Relaxed point defects in In2SnMgAs4 (I-4)

Each is one defect in a periodic cell, named by the atoms that it adds and removes. Nearby atoms may have rearranged, and its site needn't be the most stable one. Unless it was free, the lattice is the bulk crystal's, which may come from another functional.

One As vacancy (As23In12Mg6Sn6, charge -3), relaxed in r2SCAN+rVV10:
47
Lattice="3.0229 -9.0685 -6.0584 3.0229 9.0685 -6.0584 9.0685 -3.0229 6.0584" pbc="T T T"
In 6.094 -3.124 -9.113
In 6.054 3.025 -9.07
As 4.526 -1.478 -7.667
As 7.713 -4.712 -7.635
As 10.616 -1.499 -7.597
As 7.579 1.477 -7.569
As 4.511 4.556 -7.584
In 3.035 9.027 -6.068
Sn 6.09 -6.061 -6.043
In 9.108 -3.055 -6.024
Sn 6.038 -0.047 -6.048
In 9.111 3.018 -5.998
Sn 6.085 5.985 -6.024
As 7.559 -7.596 -4.551
As 4.571 -4.52 -4.544
As 10.68 -4.532 -4.513
As 7.564 -1.508 -4.532
As 13.592 -1.525 -4.522
As 10.597 1.447 -4.488
As 4.611 1.518 -4.479
As 4.605 7.535 -4.499
As 7.498 4.409 -4.409
In 9.046 -6.001 -3.069
Mg 6.082 -9.062 -3.014
Mg 6.023 -2.971 -3.033
Mg 11.988 -2.906 -3.002
In 3.068 -0.063 -2.994
In 8.573 0.472 -2.912
Mg 6.402 2.574 -2.769
As 10.599 -7.595 -1.606
As 10.366 -1.313 -1.638
As 7.534 -4.483 -1.533
As 1.527 1.534 -1.53
As 10.574 4.476 -1.48
As 4.586 -1.534 -1.431
In 6.329 0.353 -0.327
Sn 8.796 2.805 -0.23
In 12.088 -6.047 -0.051
Sn 9.097 -9.051 -0.003
Sn 9.061 -2.946 -0.025
In 12.045 -0.026 0.026
As 7.518 -1.454 1.444
As 10.55 -4.52 1.492
As 10.503 1.535 1.488
Mg 9.037 -6.019 3.014
In 6.111 -3.054 3.011
Mg 9.092 -0.049 2.967

One As vacancy (As23In12Mg6Sn6, charge +1), relaxed in r2SCAN+rVV10:
47
Lattice="3.0229 -9.0685 -6.0584 3.0229 9.0685 -6.0584 9.0685 -3.0229 6.0584" pbc="T T T"
In 6.01 -3.015 -9.154
As 7.551 -4.572 -7.597
As 4.535 -1.47 -7.593
As 10.561 -1.467 -7.587
As 7.569 1.497 -7.604
As 4.525 4.546 -7.603
Sn 6.008 -6.058 -6.091
In 3.027 -3.022 -6.064
Sn 6.044 0.032 -6.071
In 9.085 -3.053 -6.038
In 15.053 -3.062 -6.044
In 3.049 3.074 -5.967
Sn 6.005 5.998 -6.028
As 10.699 -4.579 -4.629
As 7.539 -7.493 -4.515
As 4.59 -4.516 -4.535
As 7.512 -1.495 -4.512
As 13.564 -1.504 -4.511
As 10.683 1.595 -4.535
As 7.585 4.556 -4.498
As 4.582 7.583 -4.523
As 4.649 1.551 -4.444
In 9.298 -0.142 -3.201
In 9.161 -5.979 -3.051
Mg 12.079 -3.046 -3.063
Mg 6.059 -9.05 -3.022
In 3.037 -6.03 -3.046
Mg 6.075 -3.039 -3.023
In 3.01 0.051 -3.025
Mg 6.141 3.073 -2.963
As 7.567 -4.518 -1.552
As 4.487 -1.603 -1.578
As 10.596 -7.581 -1.549
As 10.622 -1.535 -1.463
As 1.45 1.53 -1.532
As 10.536 4.46 -1.504
Sn 8.794 2.797 -0.354
Sn 9.089 -9.07 -0.017
In 6.044 -6.037 -0.012
Sn 9.057 -3.051 -0.001
In 5.769 -0.27 0.243
As 10.469 1.601 1.412
As 10.576 -4.518 1.529
As 7.653 -1.48 1.554
Mg 9.147 0.09 3.008
Mg 9.101 -5.965 3.081
In 6.096 -3 3.088

One As vacancy (As23In12Mg6Sn6, charge -1), loosely relaxed in r2SCAN+rVV10:
47
Lattice="3.0229 -9.0685 -6.0584 3.0229 9.0685 -6.0584 9.0685 -3.0229 6.0584" pbc="T T T"
In 6.059 -3.023 -9.138
In 6.061 3.019 -9.052
As 7.644 -4.59 -7.635
As 4.518 -1.477 -7.617
As 10.568 -1.446 -7.578
As 7.623 1.468 -7.605
As 4.509 4.541 -7.563
In 3.036 -9.013 -6.062
Sn 6.125 -6.088 -6.111
In 3.042 -3.082 -6.099
Sn 6.062 -0.025 -6.068
In 9.1 -3.033 -6.017
In 2.992 3.046 -5.952
In 9.088 3.014 -5.996
Sn 6.026 6.009 -6.002
Sn 11.983 0.026 -5.933
As 7.762 -7.643 -4.767
As 4.598 -4.611 -4.571
As 10.693 -4.493 -4.513
As 7.493 -1.562 -4.53
As 13.566 -1.493 -4.49
As 4.636 1.518 -4.461
As 4.6 7.621 -4.508
As 7.55 4.517 -4.436
As 10.419 1.465 -4.293
Mg 6.189 -8.997 -3.12
In 9.103 -6.039 -3.102
Mg 6.017 -3.093 -3.061
Mg 12.04 -2.938 -2.983
In 3.024 -0.043 -3.038
Mg 12.054 3.038 -2.99
Mg 6.249 2.858 -2.849
In 8.582 0.062 -2.692
As 4.495 -1.646 -1.566
As 1.522 1.567 -1.584
As 10.507 -7.627 -1.501
As 7.554 -4.547 -1.547
As 10.493 -1.429 -1.506
As 10.626 4.602 -1.534
In 6.32 -0.02 -0.478
Sn 8.882 3.015 -0.278
Sn 9.103 -3.068 -0.003
As 7.615 -1.457 1.418
As 10.567 -4.609 1.519
As 10.469 1.631 1.466
In 6.107 -2.93 3.021
Mg 9.068 0.05 2.986

One As vacancy (As23In12Mg6Sn6, charge +2, atomic moments summing to 0.5 μB), relaxed in r2SCAN+rVV10:
47
Lattice="3.0229 -9.0685 -6.0584 3.0229 9.0685 -6.0584 9.0685 -3.0229 6.0584" pbc="T T T"
In 6.045 0.002 -12.078
In 6.081 -2.986 -9.085
As 7.572 -4.576 -7.564
As 4.536 -1.482 -7.592
As 10.568 -1.452 -7.593
As 7.562 1.487 -7.62
As 4.528 4.531 -7.611
Sn 6.003 -6.05 -6.082
In 3.027 -3.017 -6.057
In 9.086 -3.021 -6.064
Sn 6.044 0.024 -6.1
In 9.061 2.998 -6.085
Sn 6.012 5.989 -6.05
In 3.048 3.063 -6.007
As 10.669 1.558 -4.552
As 7.538 -7.482 -4.518
As 4.576 -4.519 -4.536
As 10.642 -4.493 -4.531
As 7.464 -1.536 -4.544
As 13.563 -1.514 -4.52
As 4.576 1.482 -4.502
As 7.606 4.555 -4.523
As 4.606 7.574 -4.528
In 9.336 -0.272 -3.326
Mg 5.94 3.176 -3.181
In 3.034 -6.042 -3.058
Mg 6.065 -9.04 -3.03
In 9.142 -6.008 -3.014
Mg 6.058 -3.065 -3.014
Mg 12.111 -2.995 -2.987
In 2.967 0.012 -3.029
As 7.547 -4.535 -1.551
As 4.474 -1.61 -1.596
As 10.617 -7.579 -1.55
As 10.576 -1.53 -1.45
As 1.466 1.544 -1.544
As 10.613 4.52 -1.542
Sn 9.114 -9.067 -0.033
Sn 9.027 -3.073 -0.003
Sn 9.06 3.048 -0.043
In 5.708 -0.303 0.26
As 10.54 -4.544 1.521
As 7.631 -1.481 1.536
As 10.564 1.566 1.518
Mg 9.115 0.062 3.01
Mg 9.096 -6.027 3.063
In 6.078 -2.986 3.082

One As vacancy (As23In12Mg6Sn6, charge -2, atomic moments summing to 0.5 μB), loosely relaxed in r2SCAN+rVV10:
47
Lattice="3.0229 -9.0685 -6.0584 3.0229 9.0685 -6.0584 9.0685 -3.0229 6.0584" pbc="T T T"
In 6.086 -3.071 -9.12
In 6.061 3.022 -9.061
As 7.697 -4.666 -7.652
As 4.519 -1.473 -7.648
As 10.594 -1.464 -7.584
As 7.604 1.476 -7.586
As 4.511 4.549 -7.574
In 3.031 -9.059 -6.059
Sn 6.115 -6.077 -6.091
Sn 6.047 -0.035 -6.062
In 9.097 -3.039 -6.028
Sn 12.051 0.035 -5.988
In 9.1 3.019 -5.993
Sn 6.051 5.996 -6.009
As 7.673 -7.62 -4.669
As 4.591 -4.575 -4.566
As 10.678 -4.485 -4.498
As 7.522 -1.536 -4.538
As 13.578 -1.506 -4.504
As 4.624 1.523 -4.472
As 4.604 7.584 -4.503
As 10.491 1.455 -4.381
As 7.522 4.465 -4.421
Mg 6.14 -9.023 -3.068
In 9.083 -6.022 -3.086
Mg 6.027 -3.045 -3.059
Mg 12.006 -2.9 -2.981
In 3.046 -0.056 -3.023
Mg 12.051 3.04 -3.017
In 8.52 0.285 -2.789
Mg 6.368 2.691 -2.808
As 10.56 -7.615 -1.555
As 10.403 -1.351 -1.579
As 1.525 1.541 -1.559
As 7.546 -4.524 -1.543
As 4.535 -1.611 -1.515
As 10.598 4.542 -1.507
In 6.311 0.112 -0.392
Sn 8.839 2.945 -0.227
In 12.108 -6.079 -0.05
Sn 9.088 -3.016 -0.021
In 12.046 0 0.064
As 7.58 -1.469 1.44
As 10.56 -4.574 1.501
As 10.491 1.595 1.481
In 6.101 -2.99 3.022
Mg 9.092 0.003 2.974

One Mg vacancy (As24In12Mg5Sn6, charge -2), relaxed in r2SCAN+rVV10:
47
Lattice="3.0229 -9.0685 -6.0584 3.0229 9.0685 -6.0584 9.0685 -3.0229 6.0584" pbc="T T T"
Mg 9.059 0.001 -9.091
In 6.054 3.025 -9.064
In 6.112 -3.103 -9.028
As 4.556 -1.484 -7.598
As 10.573 -1.502 -7.618
As 7.569 1.474 -7.566
As 4.531 4.571 -7.57
In 9.01 -3.116 -6.161
Sn 6.086 -5.996 -6.116
In 3.024 -3.009 -6.058
Sn 12.066 -0.012 -6.059
Sn 6.01 0.037 -5.985
In 8.985 3.073 -5.962
Sn 6.102 6.003 -6.006
In 3.114 2.965 -5.946
As 7.51 -7.57 -4.557
As 10.61 -4.547 -4.556
As 7.567 -1.535 -4.557
As 4.58 -4.526 -4.528
As 13.57 -1.517 -4.519
As 10.615 1.526 -4.514
As 4.562 7.54 -4.523
As 4.823 1.703 -4.315
As 7.289 4.338 -4.343
In 3.112 0.098 -3.069
In 8.984 5.962 -3.114
In 9.042 -6.048 -3.042
Mg 6.059 -2.992 -3.033
Mg 12.073 -3.038 -3.031
In 9.011 0.061 -2.974
As 7.376 1.755 -1.751
As 4.703 4.266 -1.735
As 10.573 -7.591 -1.535
As 7.523 -4.512 -1.511
As 4.533 -1.537 -1.536
As 10.601 -1.51 -1.514
As 1.505 1.542 -1.534
As 10.564 4.508 -1.548
In 6.094 0.08 -0.106
Sn 9.024 2.951 -0.067
Sn 9.068 -3.012 -0.006
In 12.091 6.026 -0.006
As 10.579 -4.491 1.548
As 7.541 -1.512 1.503
As 10.542 1.5 1.532
Mg 9.088 -6.028 3.04
Mg 9.053 -0.023 3.016

One Mg vacancy (As24In12Mg5Sn6, charge -1, atomic moments summing to 0.6 μB), loosely relaxed in r2SCAN+rVV10:
47
Lattice="3.0229 -9.0685 -6.0584 3.0229 9.0685 -6.0584 9.0685 -3.0229 6.0584" pbc="T T T"
In 6.083 -3.079 -9.128
Mg 9.049 -0.005 -9.081
As 4.564 -1.507 -7.592
As 10.588 -1.491 -7.619
As 7.574 1.489 -7.567
As 4.539 4.562 -7.577
Sn 6.079 -6.056 -6.102
In 9.077 -3.075 -6.122
Sn 12.072 -0.01 -6.053
Sn 6.018 0.045 -6.013
In 3.123 2.967 -5.959
In 8.983 3.078 -5.957
Sn 6.109 5.989 -6.021
As 7.544 -1.533 -4.558
As 7.516 -7.587 -4.535
As 4.601 -4.527 -4.546
As 10.614 -4.546 -4.521
As 13.576 -1.514 -4.515
As 10.626 1.544 -4.513
As 4.58 7.546 -4.545
As 4.833 1.691 -4.321
As 7.268 4.332 -4.326
In 3.115 0.089 -3.082
In 8.975 5.959 -3.127
In 9.034 -6.052 -3.025
In 3.042 -6.038 -3.021
Mg 6.061 -3.005 -3.028
Mg 12.083 -3.023 -3.028
In 9.023 0.056 -3.036
As 7.368 1.725 -1.712
As 4.672 4.357 -1.661
As 1.504 1.528 -1.55
As 10.559 4.517 -1.553
As 10.569 -7.592 -1.531
As 7.519 -4.512 -1.504
As 4.53 -1.546 -1.546
As 10.586 -1.497 -1.507
In 6.068 0.046 -0.083
Sn 9.023 2.989 -0.062
In 12.085 -6.046 0.003
Sn 9.065 -3.02 -0.003
In 12.08 6.032 -0.009
As 10.585 -4.494 1.543
As 7.544 -1.518 1.506
As 10.516 1.477 1.512
Mg 9.099 -6.018 3.05
Mg 9.038 -0.027 3.029

One Sn vacancy (As24In12Mg6Sn5, charge -4), relaxed in r2SCAN+rVV10:
47
Lattice="3.0229 -9.0685 -6.0584 3.0229 9.0685 -6.0584 9.0685 -3.0229 6.0584" pbc="T T T"
In 6.033 0.003 -12.049
In 5.916 -2.943 -8.973
Mg 8.966 0.117 -8.97
As 7.589 -4.562 -7.63
As 10.531 -1.489 -7.589
As 4.538 4.541 -7.607
As 7.319 1.287 -7.384
As 4.806 -1.268 -7.349
In 3.125 -2.875 -6.183
In 8.984 2.885 -6.197
Sn 6.045 -5.995 -6.065
Sn 12.08 -0.018 -6.036
In 8.958 -2.969 -5.93
In 3.138 2.941 -5.929
As 7.351 -1.307 -4.779
As 4.736 1.282 -4.756
As 7.503 -7.576 -4.526
As 4.558 -4.474 -4.538
As 10.651 -4.507 -4.516
As 10.581 1.498 -4.51
As 7.521 4.484 -4.547
As 4.576 7.549 -4.474
As 13.561 -1.503 -4.449
Mg 6.177 -2.917 -3.16
Mg 5.903 2.921 -3.157
In 8.995 -0.187 -3.132
In 3.091 0.145 -3.124
In 9.072 -6.031 -3.036
Mg 12.093 3.002 -3.036
In 9.025 6.044 -3.039
In 3.182 -6.104 -2.949
Mg 12.206 -3.142 -2.875
As 4.528 -1.541 -1.598
As 7.553 1.527 -1.63
As 10.582 -7.575 -1.508
As 7.521 -4.496 -1.541
As 10.633 -1.521 -1.53
As 1.487 1.539 -1.515
As 10.577 4.503 -1.532
In 6.036 0.009 -0.053
Sn 3.02 -3.022 -0.009
Sn 9.104 -3.033 -0.027
Sn 9.035 2.984 -0.013
As 7.589 -1.511 1.517
As 10.564 1.51 1.513
As 10.56 -4.54 1.552
Mg 9.064 0.024 3.029

One Sn vacancy (As24In12Mg6Sn5, charge -3, atomic moments summing to 0.5 μB), relaxed in r2SCAN+rVV10:
47
Lattice="3.0229 -9.0685 -6.0584 3.0229 9.0685 -6.0584 9.0685 -3.0229 6.0584" pbc="T T T"
In 6.045 0.007 -12.074
In 5.912 -2.925 -9.002
Mg 8.929 0.13 -8.945
As 7.564 -4.552 -7.642
As 10.535 -1.465 -7.595
As 4.552 4.554 -7.627
As 4.824 -1.282 -7.307
As 7.268 1.292 -7.326
In 3.115 -2.908 -6.199
In 8.982 2.893 -6.202
Sn 6.05 -6.011 -6.068
Sn 6.034 6.051 -6.057
In 8.979 -2.966 -5.985
Sn 12.087 -0.018 -6.025
In 3.109 2.955 -6.031
As 7.349 -1.372 -4.718
As 4.704 1.404 -4.655
As 4.545 -4.504 -4.553
As 7.553 4.516 -4.559
As 7.486 -7.582 -4.51
As 10.644 -4.507 -4.519
As 13.573 -1.518 -4.46
As 10.582 1.509 -4.519
As 4.574 7.566 -4.476
Mg 6.118 -2.969 -3.127
In 9 -0.147 -3.134
In 3.072 0.067 -3.122
Mg 6.015 2.99 -3.102
In 3.179 -6.121 -2.956
In 9.072 -6.042 -3.042
Mg 12.084 3.01 -3.039
In 9.037 6.067 -3.036
Mg 12.232 -3.164 -2.884
As 10.619 -1.553 -1.57
As 4.531 -1.549 -1.579
As 7.567 1.518 -1.593
As 10.581 -7.592 -1.522
As 7.528 -4.506 -1.55
As 1.508 1.537 -1.543
As 10.577 4.512 -1.539
Sn 9.092 -3.034 -0.032
In 6.025 0.007 -0.03
Sn 9.051 2.997 -0.01
As 10.553 -4.56 1.522
As 7.597 -1.504 1.513
As 10.582 1.5 1.507
Mg 9.074 0.019 3.02

One In vacancy (As24In11Mg6Sn6, charge -3), loosely relaxed in r2SCAN+rVV10:
47
Lattice="3.0229 -9.0685 -6.0584 3.0229 9.0685 -6.0584 9.0685 -3.0229 6.0584" pbc="T T T"
In 6.151 -2.967 -9.185
Mg 8.938 -0.119 -9.225
In 5.912 2.953 -9.189
As 10.562 -1.447 -7.653
As 7.54 1.471 -7.658
As 7.556 -4.571 -7.604
As 4.53 -1.493 -7.638
As 4.551 4.583 -7.61
Sn 5.975 -6.104 -6.141
In 9.107 -3.034 -6.093
Sn 6.036 -0.005 -6.088
In 9.04 3 -6.077
In 3.023 3.064 -6.055
Sn 12.095 -0.041 -5.995
Sn 6.017 6.095 -5.987
As 13.714 -1.65 -4.796
As 4.349 7.684 -4.82
As 7.487 -7.563 -4.517
As 4.569 -4.557 -4.524
As 10.643 -4.537 -4.523
As 7.537 -1.52 -4.543
As 4.558 1.504 -4.524
As 10.62 1.566 -4.493
As 7.555 4.535 -4.509
In 9.08 -6.062 -3.051
Mg 12.193 -2.931 -3.139
Mg 6.039 -3.025 -3.043
In 9.07 0.013 -3.022
Mg 6.058 3.017 -3.033
In 2.958 0.078 -2.944
Mg 12.004 3.139 -2.885
In 9.16 5.939 -2.905
As 10.615 -1.557 -1.555
As 10.571 -7.614 -1.539
As 7.557 -4.508 -1.546
As 4.538 -1.555 -1.546
As 7.551 1.536 -1.505
As 1.365 1.319 -1.296
As 10.76 4.713 -1.228
In 12.091 -6.061 -0.005
Sn 9.082 -3.03 0.014
In 6.031 -0.022 0.035
Sn 9.156 3.052 -0.039
As 10.553 -4.548 1.563
As 7.603 -1.526 1.573
As 10.528 1.48 1.591
Mg 9.158 -0.11 3.154

One In vacancy (As24In11Mg6Sn6, charge -2, atomic moments summing to 0.5 μB), relaxed in r2SCAN+rVV10:
47
Lattice="3.0229 -9.0685 -6.0584 3.0229 9.0685 -6.0584 9.0685 -3.0229 6.0584" pbc="T T T"
In 6.147 -2.994 -9.179
Mg 8.966 -0.101 -9.222
In 5.987 2.986 -9.182
As 10.562 -1.475 -7.674
As 7.556 1.457 -7.656
As 7.565 -4.572 -7.603
As 4.549 -1.514 -7.627
As 4.536 4.587 -7.627
Sn 5.988 -6.119 -6.164
In 3.025 -3.035 -6.052
In 9.092 -3.026 -6.095
Sn 6.03 0.003 -6.081
Sn 12.075 -0.013 -6.082
In 9.05 2.996 -6.082
In 3.025 3.064 -6.052
Sn 6.023 6.083 -5.995
As 4.387 7.654 -4.768
As 13.59 -1.595 -4.673
As 7.489 -7.569 -4.529
As 4.595 -4.557 -4.544
As 10.62 -4.551 -4.542
As 7.529 -1.518 -4.545
As 4.55 1.507 -4.518
As 10.648 1.561 -4.494
As 7.557 4.514 -4.521
In 9.07 -6.072 -3.06
Mg 12.124 -3.031 -3.075
Mg 6.042 -3.024 -3.036
In 9.07 0.014 -3.038
Mg 6.057 3.015 -3.031
In 2.948 0.085 -2.931
Mg 12.012 3.177 -2.894
In 9.167 5.925 -2.938
As 10.598 -7.608 -1.56
As 10.606 -1.544 -1.552
As 7.563 -4.516 -1.55
As 4.534 -1.554 -1.545
As 7.56 1.539 -1.517
As 1.34 1.323 -1.279
As 10.764 4.777 -1.183
Sn 9.077 -3.026 0.012
In 6.04 -0.02 0.029
Sn 9.152 3.064 -0.049
As 10.557 -4.536 1.563
As 7.604 -1.524 1.572
As 10.522 1.488 1.574
Mg 9.174 -0.12 3.136

One interstitial As atom (As25In12Mg6Sn6, charge +1), loosely relaxed in r2SCAN+rVV10:
49
Lattice="3.0229 -9.0685 -6.0584 3.0229 9.0685 -6.0584 9.0685 -3.0229 6.0584" pbc="T T T"
In 6.048 -2.878 -9.259
In 5.982 2.927 -9.059
As 7.5 -4.482 -7.787
As 4.484 -1.555 -7.599
As 10.642 -1.37 -7.643
As 7.567 1.46 -7.586
As 4.492 4.533 -7.621
Sn 5.959 -5.942 -6.29
In 8.961 -2.895 -6.307
Sn 5.978 0 -6.112
In 8.963 2.983 -5.943
In 3.193 -3.008 -5.816
Sn 12.076 -0.164 -5.815
As 7.488 -7.56 -4.905
As 10.564 -4.48 -4.886
As 7.49 -1.517 -4.619
As 4.519 1.541 -4.593
As 4.67 7.703 -4.624
As 10.592 1.488 -4.473
As 7.487 4.609 -4.51
As 9.753 -6.732 -4.432
As 4.645 -4.685 -4.429
As 13.539 -1.765 -4.39
Mg 6.149 -8.928 -3.07
Mg 6.15 -3.109 -3.136
In 8.995 -0.018 -3.07
In 2.989 0.07 -3.051
Mg 5.992 3.054 -3.125
Mg 11.916 -3.217 -2.978
In 9.138 -6.16 -2.038
As 4.467 -1.686 -1.773
As 7.515 1.593 -1.673
As 1.391 1.679 -1.739
As 10.734 4.643 -1.744
As 10.511 -1.566 -1.581
As 7.44 -4.429 -1.332
As 10.787 -7.81 -1.028
In 5.979 -0.131 -0.329
Sn 9.179 3.149 -0.317
Sn 3.006 -3.027 -0.074
In 0.044 0.099 -0.085
In 12.004 0.004 -0.045
Sn 9.056 -2.939 0.087
As 10.506 1.667 1.395
As 10.56 -4.492 1.53
As 7.521 -1.357 1.45
Mg 8.898 0.278 2.893
Mg 9.131 -6.066 2.957
In 6.067 -2.925 2.953

One interstitial As atom (As25In12Mg6Sn6, charge -1), loosely relaxed in r2SCAN+rVV10:
49
Lattice="3.0229 -9.0685 -6.0584 3.0229 9.0685 -6.0584 9.0685 -3.0229 6.0584" pbc="T T T"
In 6.205 -3.123 -9.072
Mg 9.008 0.026 -9.07
As 4.53 4.628 -7.711
As 4.657 -1.532 -7.564
As 10.527 -1.414 -7.576
As 7.518 1.49 -7.559
As 7.655 -4.562 -7.432
Sn 6.005 -6.059 -6.068
In 15.008 -3.052 -5.995
In 8.956 -2.836 -6.006
Sn 6.015 0.011 -5.986
Sn 12.045 0.039 -6.003
In 9.01 3.046 -6.038
As 4.516 1.532 -4.561
As 7.472 -7.572 -4.519
As 4.536 -4.534 -4.544
As 10.401 -4.36 -4.531
As 13.478 -1.537 -4.461
As 10.547 1.549 -4.484
As 7.468 4.578 -4.52
As 4.539 7.56 -4.527
As 7.455 -1.449 -4.436
As 2.289 3.69 -4.07
As 12.619 -6.558 -3.93
In 3.014 -6.067 -3.062
Mg 5.93 3.078 -3.069
In 9.041 -6.045 -3.045
Mg 12.149 -3.246 -3.043
Mg 5.999 -3.044 -3.021
In 9.058 0.012 -2.986
In 2.937 0.063 -3.043
As 10.576 -1.665 -1.662
As 4.472 -1.526 -1.587
As 7.425 1.538 -1.631
As 10.481 4.545 -1.557
As 10.546 -7.623 -1.537
As 7.506 -4.514 -1.526
As 1.383 1.503 -1.471
In 12.14 -0.088 -0.29
Sn 8.748 3.202 -0.134
In 12.079 -6.036 -0.045
Sn 2.981 -3 -0.032
Sn 9.031 -3.006 -0.022
In 5.963 0.018 -0.042
As 10.514 -4.524 1.499
As 7.555 -1.449 1.481
Mg 8.997 -5.972 3.01
In 5.993 -2.934 3.01
Mg 9.056 0.01 2.984

One interstitial As atom (As25In12Mg6Sn6, charge -3), relaxed in r2SCAN+rVV10:
49
Lattice="3.0229 -9.0685 -6.0584 3.0229 9.0685 -6.0584 9.0685 -3.0229 6.0584" pbc="T T T"
In 6.022 -2.956 -9.126
As 7.695 1.526 -7.656
As 7.384 -4.626 -7.65
As 4.609 -1.345 -7.58
As 4.505 4.571 -7.639
As 10.224 -1.835 -7.24
Sn 5.771 -6.08 -6.232
Sn 6.168 0.093 -6.085
Sn 6.002 6.053 -6.065
In 8.769 -3.347 -5.821
In 3.349 -2.789 -5.767
As 7.337 -7.409 -4.712
As 13.574 -1.533 -4.622
As 10.665 1.49 -4.635
As 4.611 1.573 -4.542
As 7.535 4.572 -4.541
As 4.61 7.629 -4.512
As 10.571 -4.711 -4.45
As 4.708 -4.535 -4.392
As 7.417 -1.514 -4.423
Mg 12.115 -3.065 -3.152
In 3.022 -6.067 -3.082
In 9.104 0.018 -3.097
Mg 6.32 -9.146 -2.96
In 3.005 0.125 -2.999
Mg 6.058 3.08 -3.001
As 9.029 -9.073 -2.908
In 9.233 -6.369 -2.907
In 8.93 6.202 -2.945
Mg 6.077 -3.025 -2.846
As 10.701 -1.521 -1.663
As 1.231 1.58 -1.743
As 7.715 -4.601 -1.644
As 7.53 1.5 -1.554
As 10.539 4.5 -1.619
As 4.476 -1.502 -1.519
As 10.993 -7.316 -1.13
Sn 9.119 -9.086 -0.244
Sn 9.22 -3.09 -0.157
Sn 9.054 3.014 -0.055
In 6.12 -5.961 -0.023
In 12.067 0.028 -0.001
In 5.989 -0.004 0.094
As 7.679 -1.691 1.342
As 10.476 1.502 1.548
As 10.62 -4.456 1.582
Mg 9.068 -6.029 2.935
Mg 8.692 0.135 2.988
In 9.064 -3.065 5.992

One interstitial As atom (As25In12Mg6Sn6, charge +2, atomic moments summing to 0.6 μB), loosely relaxed in r2SCAN+rVV10:
49
Lattice="3.0229 -9.0685 -6.0584 3.0229 9.0685 -6.0584 9.0685 -3.0229 6.0584" pbc="T T T"
In 6.088 -2.887 -9.174
In 6.002 2.933 -9.058
As 7.553 -4.469 -7.685
As 4.537 -1.504 -7.592
As 7.588 1.454 -7.602
As 4.486 4.503 -7.613
As 10.623 -1.473 -7.549
Sn 6.02 -5.945 -6.214
In 3.1 -8.912 -6.097
In 9.002 -2.969 -6.113
Sn 6.04 -0.004 -6.073
Sn 5.969 5.991 -6.074
In 3.072 -3.022 -6.02
In 8.973 2.983 -5.969
Sn 12.06 -0.047 -5.907
As 7.593 -7.517 -4.698
As 10.562 -4.625 -4.664
As 4.652 7.693 -4.593
As 4.52 -4.644 -4.54
As 13.524 -1.642 -4.463
As 7.506 -1.499 -4.513
As 4.583 1.526 -4.535
As 10.56 1.516 -4.456
As 7.498 4.577 -4.493
Mg 5.966 -3.043 -3.182
In 2.906 0.108 -3.107
Mg 6.154 -9.055 -2.986
Mg 12.016 -3.139 -2.968
In 9.022 0.002 -2.972
Mg 6.011 3.062 -3.034
In 8.878 -5.991 -2.541
As 4.29 -1.684 -1.77
As 10.827 4.719 -1.761
As 1.424 1.726 -1.685
As 10.544 -1.572 -1.547
As 7.512 1.636 -1.469
As 10.533 -7.607 -1.371
As 7.313 -4.356 -1.406
In 5.904 -0.342 -0.305
Sn 9.381 3.235 -0.263
Sn 9.042 -2.999 0.022
In 12.069 -0.04 -0.006
As 7.011 2.026 1.179
As 10.589 1.647 1.43
As 10.54 -4.526 1.476
As 7.555 -1.411 1.455
Mg 8.941 0.259 2.895
Mg 9.148 -6.083 2.957
In 6.048 -2.934 2.972

One interstitial As atom (As25In12Mg6Sn6, charge -2, atomic moments summing to 0.6 μB), loosely relaxed in r2SCAN+rVV10:
49
Lattice="3.0229 -9.0685 -6.0584 3.0229 9.0685 -6.0584 9.0685 -3.0229 6.0584" pbc="T T T"
In 6.033 -2.972 -9.143
As 7.382 -4.658 -7.674
As 7.682 1.557 -7.662
As 4.648 -1.308 -7.638
As 4.515 4.574 -7.629
As 10.27 -1.818 -7.296
Sn 5.816 -6.109 -6.202
Sn 6.18 0.105 -6.095
In 8.78 -3.354 -5.895
In 3.331 -2.72 -5.883
As 7.386 -7.453 -4.641
As 13.585 -1.543 -4.596
As 10.639 1.506 -4.596
As 10.574 -4.681 -4.475
As 4.646 -4.509 -4.478
As 7.457 -1.523 -4.477
As 4.611 1.553 -4.55
As 7.538 4.558 -4.546
As 4.616 7.616 -4.521
In 3.019 -6.037 -3.09
Mg 12.085 -3.043 -3.14
In 9.091 0.002 -3.081
In 3.018 0.076 -3.03
Mg 6.06 3.063 -3.024
Mg 6.243 -9.134 -2.936
In 9.206 -6.277 -2.89
Mg 6.064 -3.039 -2.936
In 8.964 6.124 -2.935
As 9.031 -9.032 -2.734
As 1.291 1.525 -1.709
As 7.674 -4.559 -1.625
As 10.673 -1.52 -1.63
As 7.525 1.503 -1.563
As 10.556 4.465 -1.595
As 4.502 -1.525 -1.548
As 10.958 -7.355 -1.153
Sn 9.093 -9.087 -0.125
Sn 9.147 -3.03 -0.116
In 12.083 5.989 -0.055
In 6.113 -5.966 -0.025
Sn 3.001 -3.015 -0.014
In 5.978 0.006 0.049
In 12.08 0.022 -0.002
Sn 9.05 2.99 -0.043
As 7.613 -1.609 1.421
As 10.589 -4.462 1.537
As 10.49 1.489 1.549
Mg 9.089 -6.037 2.945
Mg 8.796 0.097 3.041
